Relaxed crystal structures

Li5Mn6O12 (P1), relaxed in r2SCAN:
{"group": "P1", "cell": {"a": 6.059, "b": 6.426, "c": 6.397, "alpha": 98.26, "beta": 104.05, "gamma": 111.07}, "sites": [["Li", "1a", 0, 0, 0], ["Li", "1a", 0.014, 0.3476, 0.3402], ["Li", "1a", 0.5031, 0.3501, 0.3438], ["Li", "1a", 0.5191, 0.9972, 0.9893], ["Li", "1a", 0.9644, 0.6565, 0.6685], ["Mn", "1a", 0.2588, 0.5115, 1.0002], ["Mn", "1a", 0.2666, 0.1839, 0.6692], ["Mn", "1a", 0.2721, 0.8481, 0.3355], ["Mn", "1a", 0.7638, 0.8399, 0.3435], ["Mn", "1a", 0.7624, 0.1724, 0.6721], ["Mn", "1a", 0.7581, 0.509, 0.0073], ["O", "1a", 0.0915, 0.3869, 0.6804], ["O", "1a", 0.1536, 0.759, 0.0164], ["O", "1a", 0.1606, 0.0938, 0.3527], ["O", "1a", 0.3682, 0.5968, 0.312], ["O", "1a", 0.3755, 0.2702, 0.9857], ["O", "1a", 0.4268, 0.972, 0.6568], ["O", "1a", 0.6579, 0.7571, 0.0296], ["O", "1a", 0.6593, 0.4154, 0.6877], ["O", "1a", 0.6584, 0.0901, 0.3581], ["O", "1a", 0.8658, 0.259, 0.9872], ["O", "1a", 0.877, 0.5973, 0.3278], ["O", "1a", 0.8909, 0.941, 0.66]]}

Li3UO4 (I4/mmm), relaxed in r2SCAN:
{"group": "I4/mmm", "cell": {"a": 4.466, "c": 8.37}, "sites": [["Li", "2a", 0, 0, 0], ["Li", "4d", 0, 0.5, 0.25], ["U", "2b", 0, 0, 0.5], ["O", "4c", 0, 0.5, 0], ["O", "4e", 0, 0, 0.2604]]}

TiO2 (Pnma), no spin, relaxed in r2SCAN:
{"group": "Pnma", "cell": {"a": 9.396, "b": 2.959, "c": 4.888}, "sites": [["Ti", "4c", 0.3635, 0.25, 0.0875], ["O", "4c", 0.0261, 0.25, 0.7076], ["O", "4c", 0.2356, 0.25, 0.3799]]}
